Relaxed crystal structures

DyRhTe (F-43m), relaxed in r2SCAN:
{"group": "F-43m", "cell": {"a": 6.487}, "sites": [["Dy", "4a", 0, 0, 0], ["Rh", "4c", 0.25, 0.25, 0.25], ["Te", "4b", 0.5, 0.5, 0.5]]}

TiRhP (F-43m), relaxed in r2SCAN:
{"group": "F-43m", "cell": {"a": 5.724}, "sites": [["Ti", "4a", 0, 0, 0], ["Rh", "4c", 0.25, 0.25, 0.25], ["P", "4b", 0.5, 0.5, 0.5]]}
